Relaxed structures from a DFT study of interstitial B at the coincidence interface of tetragonal WSi2(110) with Ti-terminated TiN(111)

They can include metastable forms and reference structures, such as a clean host or a free molecule. Learned potentials proposed many of the starting structures, and made any amorphous part.

A slab (BN27Si48Ti36W24, net moment 3.5 μB), relaxed in r2SCAN with the first 30 atoms held:
136
Lattice="9.0291 0 0 4.4596 7.8509 0 0 0 33.88" pbc="T T F"
N 1.391 0.818 12.52
N 4.408 0.818 12.522
N 7.414 0.821 12.527
N 2.881 3.44 12.522
N 5.901 3.442 12.517
N 8.901 3.417 12.461
N 4.369 6.053 12.527
N 7.361 6.063 12.461
N 10.404 6.063 12.454
Ti 8.886 5.18 13.422
Ti 10.402 2.576 13.632
Ti 7.371 7.783 13.632
Ti 4.413 2.576 13.725
Ti 7.414 2.59 13.675
Ti 5.907 5.179 13.675
Ti 11.871 5.183 13.668
Ti 10.363 7.774 13.668
Ti 13.374 7.792 13.751
Si 8.937 2.497 15.885
Si 11.16 3.834 15.91
Si 6.61 3.855 15.916
Si 6.579 6.549 15.885
Si 11.193 6.523 15.89
Si 8.839 7.822 15.91
W 6.65 1.259 16.034
W 4.373 5.172 16.034
W 8.887 5.18 15.976
W 2.151 1.26 16.056
Si 4.372 2.553 16.194
Si 13.402 7.808 16.215
B 4.377 4.303 5.128
Ti 4.399 2.616 6.5
Ti 7.402 2.566 6.494
Ti 10.428 2.568 6.495
Ti 5.84 5.158 6.494
Ti 8.895 5.184 6.499
Ti 11.95 5.158 6.497
Ti 7.371 7.805 6.498
Ti 10.383 7.806 6.498
Ti 13.39 7.798 6.492
N 2.884 1.695 7.601
N 5.923 1.695 7.602
N 8.918 1.692 7.586
N 7.399 4.296 7.594
N 10.399 4.297 7.594
N 5.86 6.941 7.597
N 8.881 6.93 7.596
N 11.902 6.943 7.599
N 4.386 4.311 7.725
Ti 1.395 0.823 8.808
Ti 4.408 0.826 8.804
Ti 7.421 0.824 8.814
Ti 2.876 3.433 8.836
Ti 5.903 3.432 8.835
Ti 8.904 3.432 8.791
Ti 4.372 6.065 8.84
Ti 7.373 6.053 8.786
Ti 10.398 6.053 8.787
N 8.892 5.181 10.038
N 4.398 2.565 10.09
N 7.404 2.554 10.068
N 10.415 2.554 10.068
N 5.874 5.188 10.069
N 11.91 5.189 10.07
N 7.359 7.807 10.058
N 10.389 7.808 10.059
N 13.387 7.801 10.076
Ti 2.908 1.696 11.334
Ti 5.898 1.693 11.348
Ti 8.918 1.698 11.303
Ti 7.375 4.302 11.268
Ti 10.418 4.307 11.269
Ti 5.877 6.929 11.311
Ti 8.883 6.945 11.261
Ti 11.878 6.923 11.315
Ti 4.381 4.303 11.352
Si 5.532 0.598 18.247
Si 7.78 1.913 18.245
Si 3.245 4.527 18.246
Si 7.77 4.53 18.207
Si 5.499 5.832 18.246
Si 10.005 5.831 18.203
Si 1.035 0.61 18.313
Si 3.252 1.901 18.305
W 5.529 3.226 18.28
W 10.026 3.22 18.25
W 7.745 7.14 18.25
W 12.244 7.135 18.283
W 2.142 1.255 20.543
W 6.656 1.255 20.531
Si 4.4 2.57 20.545
Si 8.909 2.573 20.526
Si 6.639 3.873 20.54
Si 11.141 3.872 20.524
W 4.371 5.18 20.531
W 8.886 5.18 20.524
Si 6.631 6.488 20.527
Si 11.132 6.488 20.542
Si 8.863 7.787 20.524
Si 13.372 7.791 20.544
Si 1.02 0.602 22.812
Si 5.536 0.602 22.806
Si 3.263 1.908 22.813
Si 7.776 1.907 22.806
W 5.515 3.219 22.795
W 10.028 3.217 22.793
Si 3.251 4.528 22.806
Si 7.768 4.53 22.804
Si 5.492 5.832 22.806
Si 10.003 5.83 22.805
W 7.743 7.143 22.793
W 12.256 7.142 22.795
W 2.141 1.255 25.047
W 6.656 1.254 25.044
W 4.371 5.18 25.044
W 8.886 5.18 25.045
Si 4.398 2.568 25.096
Si 8.911 2.567 25.093
Si 6.631 3.868 25.095
Si 11.145 3.868 25.094
Si 6.627 6.492 25.094
Si 11.14 6.492 25.095
Si 8.861 7.793 25.094
Si 13.374 7.792 25.096
W 5.514 3.217 27.224
W 10.028 3.217 27.222
W 7.744 7.143 27.222
W 12.258 7.143 27.224
Si 1.054 0.622 27.382
Si 5.569 0.622 27.381
Si 3.229 1.887 27.383
Si 7.743 1.887 27.381
Si 3.284 4.547 27.382
Si 7.799 4.547 27.382
Si 5.458 5.813 27.381
Si 9.973 5.813 27.382

A slab (BN27Si48Ti36W24, net moment 5.3 μB), relaxed in r2SCAN with the first 30 atoms held:
136
Lattice="9.0291 0 0 4.4596 7.8509 0 0 0 33.88" pbc="T T F"
N 1.391 0.818 12.52
N 4.408 0.818 12.522
N 7.414 0.821 12.527
N 2.881 3.44 12.522
N 5.901 3.442 12.517
N 8.901 3.417 12.461
N 4.369 6.053 12.527
N 7.361 6.063 12.461
N 10.404 6.063 12.454
Ti 8.886 5.18 13.422
Ti 10.402 2.576 13.632
Ti 7.371 7.783 13.632
Ti 4.413 2.576 13.725
Ti 7.414 2.59 13.675
Ti 5.907 5.179 13.675
Ti 11.871 5.183 13.668
Ti 10.363 7.774 13.668
Ti 13.374 7.792 13.751
Si 8.937 2.497 15.885
Si 11.16 3.834 15.91
Si 6.61 3.855 15.916
Si 6.579 6.549 15.885
Si 11.193 6.523 15.89
Si 8.839 7.822 15.91
W 6.65 1.259 16.034
W 4.373 5.172 16.034
W 8.887 5.18 15.976
W 2.151 1.26 16.056
Si 4.372 2.553 16.194
Si 13.402 7.808 16.215
Ti 4.402 2.57 6.504
Ti 7.403 2.568 6.503
Ti 10.422 2.564 6.503
Ti 5.883 5.18 6.503
Ti 8.898 5.187 6.504
Ti 11.905 5.185 6.503
Ti 7.37 7.808 6.503
Ti 10.382 7.803 6.503
Ti 13.393 7.803 6.501
N 2.9 1.696 7.611
N 5.909 1.694 7.612
N 8.916 1.693 7.608
N 4.384 4.313 7.612
N 7.394 4.311 7.606
N 10.406 4.31 7.605
N 5.869 6.928 7.608
N 8.88 6.931 7.605
N 11.895 6.931 7.609
Ti 1.398 0.821 8.82
Ti 4.408 0.822 8.82
Ti 7.418 0.823 8.826
Ti 2.886 3.438 8.82
Ti 5.894 3.438 8.82
Ti 8.904 3.436 8.802
Ti 4.372 6.055 8.826
Ti 7.378 6.057 8.802
Ti 10.393 6.057 8.802
N 8.891 5.183 10.043
N 4.398 2.567 10.084
N 7.403 2.555 10.063
N 10.416 2.555 10.064
N 5.871 5.187 10.064
N 11.913 5.187 10.065
N 7.36 7.807 10.064
N 10.388 7.808 10.065
N 13.386 7.799 10.071
Ti 2.905 1.699 11.334
Ti 5.899 1.695 11.348
Ti 8.918 1.697 11.312
Ti 4.381 4.303 11.348
Ti 7.372 4.299 11.268
Ti 10.421 4.304 11.27
Ti 5.874 6.928 11.312
Ti 8.883 6.947 11.27
Ti 11.88 6.922 11.316
Si 5.532 0.597 18.247
Si 7.78 1.913 18.247
W 10.027 3.22 18.249
Si 3.245 4.527 18.247
Si 7.771 4.531 18.208
Si 5.499 5.831 18.247
Si 10.005 5.831 18.204
W 7.745 7.14 18.247
Si 1.035 0.61 18.314
Si 3.252 1.9 18.304
W 5.529 3.226 18.278
W 12.244 7.134 18.283
W 2.142 1.253 20.54
W 6.656 1.256 20.527
Si 4.399 2.569 20.543
Si 8.911 2.573 20.53
Si 6.64 3.872 20.538
Si 11.14 3.871 20.527
W 4.371 5.179 20.53
W 8.887 5.181 20.524
Si 6.631 6.487 20.525
Si 11.134 6.488 20.546
Si 8.864 7.787 20.522
Si 13.371 7.791 20.548
Si 1.02 0.602 22.816
Si 5.542 0.604 22.803
Si 3.258 1.906 22.81
Si 7.776 1.906 22.809
W 5.513 3.221 22.79
W 10.024 3.214 22.795
Si 3.245 4.529 22.812
Si 7.773 4.528 22.799
Si 5.488 5.833 22.801
Si 10.01 5.829 22.811
W 7.746 7.141 22.788
W 12.261 7.144 22.797
W 2.152 1.248 25.044
W 6.647 1.261 25.042
W 4.362 5.188 25.041
W 8.896 5.172 25.041
Si 4.381 2.566 25.065
Si 8.908 2.56 25.122
Si 6.63 3.877 25.075
Si 11.142 3.857 25.119
Si 6.63 6.483 25.074
Si 11.144 6.502 25.12
Si 8.878 7.794 25.063
Si 13.379 7.8 25.125
W 5.424 3.263 27.188
W 7.835 7.097 27.187
W 9.955 3.142 27.294
W 12.332 7.218 27.295
Si 1.293 0.438 27.433
Si 5.513 0.637 27.377
Si 3.286 1.872 27.379
Si 7.505 2.071 27.433
Si 3.225 4.593 27.366
Si 7.771 4.575 27.37
Si 5.487 5.785 27.37
Si 10.033 5.767 27.366
B 8.913 1.254 28.348

A slab (BN27Si48Ti36W24, net moment 5.3 μB), relaxed in r2SCAN with the first 30 atoms held:
136
Lattice="9.0291 0 0 4.4596 7.8509 0 0 0 33.88" pbc="T T F"
N 1.391 0.818 12.52
N 4.408 0.818 12.522
N 7.414 0.821 12.527
N 2.881 3.44 12.522
N 5.901 3.442 12.517
N 8.901 3.417 12.461
N 4.369 6.053 12.527
N 7.361 6.063 12.461
N 10.404 6.063 12.454
Ti 8.886 5.18 13.422
Ti 10.402 2.576 13.632
Ti 7.371 7.783 13.632
Ti 4.413 2.576 13.725
Ti 7.414 2.59 13.675
Ti 5.907 5.179 13.675
Ti 11.871 5.183 13.668
Ti 10.363 7.774 13.668
Ti 13.374 7.792 13.751
Si 8.937 2.497 15.885
Si 11.16 3.834 15.91
Si 6.61 3.855 15.916
Si 6.579 6.549 15.885
Si 11.193 6.523 15.89
Si 8.839 7.822 15.91
W 6.65 1.259 16.034
W 4.373 5.172 16.034
W 8.887 5.18 15.976
W 2.151 1.26 16.056
Si 4.372 2.553 16.194
Si 13.402 7.808 16.215
Ti 4.405 2.572 6.504
Ti 7.4 2.57 6.503
Ti 10.422 2.561 6.504
Ti 5.883 5.176 6.503
Ti 8.901 5.188 6.504
Ti 11.903 5.186 6.503
Ti 7.367 7.809 6.504
Ti 10.382 7.799 6.503
Ti 13.396 7.805 6.501
N 2.901 1.696 7.611
N 5.909 1.692 7.612
N 8.915 1.693 7.608
N 4.383 4.314 7.612
N 7.395 4.312 7.606
N 10.406 4.309 7.605
N 5.869 6.927 7.608
N 8.879 6.932 7.605
N 11.896 6.932 7.609
Ti 1.398 0.821 8.82
Ti 4.408 0.822 8.82
Ti 7.418 0.823 8.826
Ti 2.886 3.438 8.82
Ti 5.894 3.438 8.82
Ti 8.904 3.436 8.802
Ti 4.372 6.056 8.826
Ti 7.379 6.057 8.802
Ti 10.393 6.057 8.802
N 8.891 5.183 10.043
N 4.398 2.567 10.084
N 7.404 2.555 10.064
N 10.416 2.556 10.064
N 5.871 5.187 10.064
N 11.913 5.187 10.065
N 7.36 7.807 10.064
N 10.388 7.808 10.065
N 13.386 7.799 10.071
Ti 2.906 1.699 11.334
Ti 5.899 1.695 11.348
Ti 8.918 1.697 11.312
Ti 4.381 4.303 11.348
Ti 7.372 4.299 11.268
Ti 10.42 4.304 11.27
Ti 5.874 6.928 11.312
Ti 8.883 6.946 11.27
Ti 11.88 6.922 11.316
Si 5.532 0.597 18.247
Si 7.78 1.913 18.246
Si 3.245 4.527 18.247
Si 7.77 4.53 18.206
Si 5.5 5.832 18.246
Si 10.005 5.831 18.203
Si 1.035 0.61 18.313
Si 3.251 1.9 18.305
W 5.529 3.226 18.279
W 10.027 3.22 18.251
W 7.745 7.14 18.251
W 12.244 7.134 18.283
W 2.142 1.255 20.545
W 6.656 1.255 20.53
Si 4.397 2.567 20.544
Si 8.911 2.573 20.529
Si 6.64 3.872 20.536
Si 11.14 3.87 20.526
W 4.372 5.18 20.53
W 8.887 5.18 20.521
Si 6.632 6.489 20.529
Si 11.133 6.487 20.538
Si 8.861 7.787 20.526
Si 13.375 7.793 20.544
Si 1.031 0.608 22.828
Si 5.533 0.599 22.802
Si 3.252 1.901 22.829
Si 7.78 1.911 22.803
W 5.514 3.217 22.789
W 10.029 3.217 22.794
Si 3.246 4.527 22.802
Si 7.771 4.531 22.796
Si 5.497 5.833 22.803
Si 10.001 5.829 22.797
W 7.744 7.143 22.794
W 12.259 7.143 22.79
W 6.656 1.255 25.028
W 4.372 5.18 25.028
W 8.886 5.18 25.027
W 2.142 1.255 25.084
Si 4.412 2.576 25.067
Si 8.918 2.562 25.125
Si 6.654 3.881 25.052
Si 11.147 3.859 25.126
Si 6.625 6.502 25.126
Si 11.118 6.479 25.052
Si 8.854 7.799 25.126
Si 13.36 7.784 25.068
W 5.588 3.261 27.189
W 12.184 7.1 27.189
W 10.053 3.175 27.286
W 7.719 7.186 27.287
Si 0.749 0.444 27.438
Si 5.59 0.614 27.381
Si 7.723 1.897 27.38
Si 3.534 2.065 27.434
Si 3.287 4.569 27.381
Si 7.835 4.569 27.372
Si 5.456 5.791 27.381
Si 9.937 5.792 27.372
B 2.142 1.256 28.351

A slab (BN27Si48Ti36W24, net moment 5.3 μB), relaxed in r2SCAN with the first 30 atoms held:
136
Lattice="9.0291 0 0 4.4596 7.8509 0 0 0 33.88" pbc="T T F"
N 1.391 0.818 12.52
N 4.408 0.818 12.522
N 7.414 0.821 12.527
N 2.881 3.44 12.522
N 5.901 3.442 12.517
N 8.901 3.417 12.461
N 4.369 6.053 12.527
N 7.361 6.063 12.461
N 10.404 6.063 12.454
Ti 8.886 5.18 13.422
Ti 10.402 2.576 13.632
Ti 7.371 7.783 13.632
Ti 4.413 2.576 13.725
Ti 7.414 2.59 13.675
Ti 5.907 5.179 13.675
Ti 11.871 5.183 13.668
Ti 10.363 7.774 13.668
Ti 13.374 7.792 13.751
Si 8.937 2.497 15.885
Si 11.16 3.834 15.91
Si 6.61 3.855 15.916
Si 6.579 6.549 15.885
Si 11.193 6.523 15.89
Si 8.839 7.822 15.91
W 6.65 1.259 16.034
W 4.373 5.172 16.034
W 8.887 5.18 15.976
W 2.151 1.26 16.056
Si 4.372 2.553 16.194
Si 13.402 7.808 16.215
Ti 4.402 2.57 6.504
Ti 7.403 2.569 6.503
Ti 10.422 2.564 6.504
Ti 5.883 5.179 6.503
Ti 8.899 5.187 6.504
Ti 11.905 5.185 6.503
Ti 7.37 7.808 6.504
Ti 10.382 7.803 6.503
Ti 13.394 7.803 6.501
N 2.9 1.696 7.611
N 5.909 1.694 7.612
N 8.917 1.693 7.608
N 4.384 4.313 7.612
N 7.394 4.312 7.606
N 10.406 4.31 7.605
N 5.869 6.929 7.608
N 8.881 6.931 7.605
N 11.895 6.931 7.609
Ti 1.398 0.821 8.821
Ti 4.408 0.823 8.82
Ti 7.418 0.823 8.826
Ti 2.886 3.439 8.82
Ti 5.894 3.438 8.82
Ti 8.904 3.436 8.802
Ti 4.372 6.056 8.826
Ti 7.379 6.057 8.802
Ti 10.393 6.057 8.802
N 8.891 5.183 10.043
N 4.398 2.567 10.084
N 7.403 2.555 10.064
N 10.417 2.555 10.064
N 5.871 5.187 10.064
N 11.913 5.187 10.065
N 7.36 7.807 10.064
N 10.388 7.808 10.065
N 13.386 7.799 10.071
Ti 2.906 1.699 11.334
Ti 5.899 1.695 11.348
Ti 8.918 1.697 11.312
Ti 4.381 4.303 11.348
Ti 7.373 4.299 11.268
Ti 10.42 4.304 11.27
Ti 5.874 6.928 11.312
Ti 8.883 6.946 11.27
Ti 11.88 6.923 11.316
Si 5.533 0.599 18.244
Si 7.78 1.913 18.245
Si 3.245 4.526 18.245
Si 7.771 4.53 18.206
Si 5.498 5.83 18.244
Si 10.004 5.829 18.2
Si 1.037 0.611 18.311
Si 3.252 1.901 18.303
W 5.528 3.225 18.283
W 10.027 3.22 18.255
W 7.746 7.139 18.253
W 12.244 7.134 18.285
W 2.145 1.254 20.545
W 6.657 1.254 20.535
Si 8.912 2.575 20.528
Si 6.636 3.87 20.541
Si 11.142 3.871 20.53
W 4.368 5.179 20.532
W 8.885 5.18 20.529
Si 6.632 6.487 20.521
Si 11.129 6.484 20.53
Si 8.865 7.789 20.512
Si 13.371 7.791 20.539
Si 4.4 2.569 20.551
Si 1.031 0.612 22.791
Si 5.534 0.603 22.807
Si 3.259 1.901 22.836
Si 7.769 1.916 22.804
W 5.515 3.214 22.806
W 10.029 3.22 22.805
Si 3.256 4.533 22.829
Si 7.777 4.519 22.802
Si 5.481 5.82 22.784
Si 10.006 5.829 22.806
W 7.741 7.14 22.79
W 12.258 7.144 22.792
Si 8.814 0.04 24.966
Si 6.727 6.393 24.963
W 2.122 1.243 25.06
W 6.64 1.252 25.055
Si 4.385 2.584 25.107
Si 8.915 2.581 25.128
Si 6.628 3.853 25.13
Si 11.158 3.851 25.104
W 4.391 5.19 25.056
W 8.903 5.181 25.056
Si 11.142 6.483 25.107
Si 8.86 7.801 25.105
B 5.487 7.14 26.374
W 5.52 3.175 27.249
W 10.024 3.259 27.247
W 12.363 7.13 27.213
W 7.64 7.154 27.212
Si 5.582 0.597 27.409
Si 3.254 1.906 27.401
Si 7.745 1.891 27.417
Si 3.261 4.528 27.398
Si 7.798 4.542 27.417
Si 9.962 5.837 27.41
Si 1.082 0.78 27.855
Si 5.432 5.654 27.859

A slab (BN27Si48Ti36W24, net moment 5.3 μB), relaxed in r2SCAN with the first 30 atoms held:
136
Lattice="9.0291 0 0 4.4596 7.8509 0 0 0 33.88" pbc="T T F"
N 1.391 0.818 12.52
N 4.408 0.818 12.522
N 7.414 0.821 12.527
N 2.881 3.44 12.522
N 5.901 3.442 12.517
N 8.901 3.417 12.461
N 4.369 6.053 12.527
N 7.361 6.063 12.461
N 10.404 6.063 12.454
Ti 8.886 5.18 13.422
Ti 10.402 2.576 13.632
Ti 7.371 7.783 13.632
Ti 4.413 2.576 13.725
Ti 7.414 2.59 13.675
Ti 5.907 5.179 13.675
Ti 11.871 5.183 13.668
Ti 10.363 7.774 13.668
Ti 13.374 7.792 13.751
Si 8.937 2.497 15.885
Si 11.16 3.834 15.91
Si 6.61 3.855 15.916
Si 6.579 6.549 15.885
Si 11.193 6.523 15.89
Si 8.839 7.822 15.91
W 6.65 1.259 16.034
W 4.373 5.172 16.034
W 8.887 5.18 15.976
W 2.151 1.26 16.056
Si 4.372 2.553 16.194
Si 13.402 7.808 16.215
Ti 4.402 2.57 6.504
Ti 7.403 2.568 6.503
Ti 10.422 2.564 6.503
Ti 5.883 5.18 6.503
Ti 8.898 5.187 6.504
Ti 11.905 5.185 6.503
Ti 7.37 7.808 6.504
Ti 10.382 7.803 6.503
Ti 13.394 7.803 6.501
N 2.9 1.696 7.611
N 5.909 1.694 7.612
N 8.916 1.693 7.608
N 4.384 4.313 7.612
N 7.394 4.311 7.606
N 10.406 4.31 7.605
N 5.869 6.928 7.608
N 8.881 6.931 7.605
N 11.895 6.931 7.609
Ti 1.398 0.821 8.82
Ti 4.408 0.822 8.82
Ti 7.418 0.823 8.826
Ti 2.886 3.438 8.82
Ti 5.894 3.438 8.82
Ti 8.904 3.436 8.802
Ti 4.372 6.055 8.826
Ti 7.379 6.057 8.802
Ti 10.393 6.057 8.802
N 8.891 5.183 10.043
N 4.398 2.567 10.084
N 7.403 2.555 10.063
N 10.416 2.555 10.064
N 5.872 5.187 10.064
N 11.913 5.187 10.065
N 7.36 7.807 10.064
N 10.388 7.808 10.065
N 13.386 7.799 10.071
Ti 2.906 1.699 11.334
Ti 5.899 1.695 11.348
Ti 8.918 1.697 11.312
Ti 4.381 4.303 11.348
Ti 7.372 4.299 11.268
Ti 10.421 4.304 11.269
Ti 5.874 6.928 11.312
Ti 8.883 6.947 11.269
Ti 11.88 6.922 11.316
Si 5.532 0.598 18.247
Si 7.78 1.913 18.246
W 10.026 3.22 18.249
Si 3.245 4.527 18.247
Si 7.77 4.53 18.207
Si 5.5 5.832 18.246
Si 10.004 5.83 18.204
W 7.745 7.139 18.247
Si 1.036 0.61 18.313
Si 3.252 1.9 18.306
W 5.529 3.226 18.28
W 12.244 7.134 18.282
W 2.144 1.254 20.542
W 6.656 1.255 20.529
Si 4.399 2.568 20.549
Si 8.911 2.573 20.529
Si 6.637 3.871 20.543
Si 11.142 3.87 20.526
W 4.371 5.179 20.529
W 8.885 5.18 20.523
Si 6.631 6.488 20.527
Si 11.132 6.487 20.539
Si 8.862 7.787 20.523
Si 13.374 7.792 20.542
Si 1.023 0.605 22.819
Si 5.532 0.604 22.803
Si 3.262 1.906 22.829
Si 7.778 1.911 22.805
W 5.51 3.216 22.801
W 10.032 3.217 22.792
Si 3.251 4.525 22.809
Si 7.766 4.527 22.804
Si 5.491 5.829 22.801
Si 10.004 5.828 22.797
W 7.743 7.143 22.792
W 12.255 7.141 22.787
W 6.662 1.262 25.026
W 4.375 5.191 25.042
W 8.889 5.17 25.033
W 2.135 1.247 25.063
Si 4.397 2.566 25.15
Si 8.911 2.562 25.1
Si 6.638 3.875 25.095
Si 11.161 3.86 25.116
Si 6.62 6.483 25.078
Si 11.122 6.496 25.068
Si 8.868 7.806 25.098
Si 13.375 7.8 25.071
W 7.729 7.131 27.199
W 12.228 7.184 27.189
Si 7.739 1.921 27.341
W 5.529 3.223 27.276
W 10.101 3.211 27.267
Si 0.918 0.5 27.388
Si 5.533 0.633 27.376
B 2.637 1.45 27.407
Si 7.799 4.51 27.365
Si 3.249 4.713 27.368
Si 5.468 5.838 27.383
Si 9.948 5.843 27.356
Si 3.31 2.823 28.674
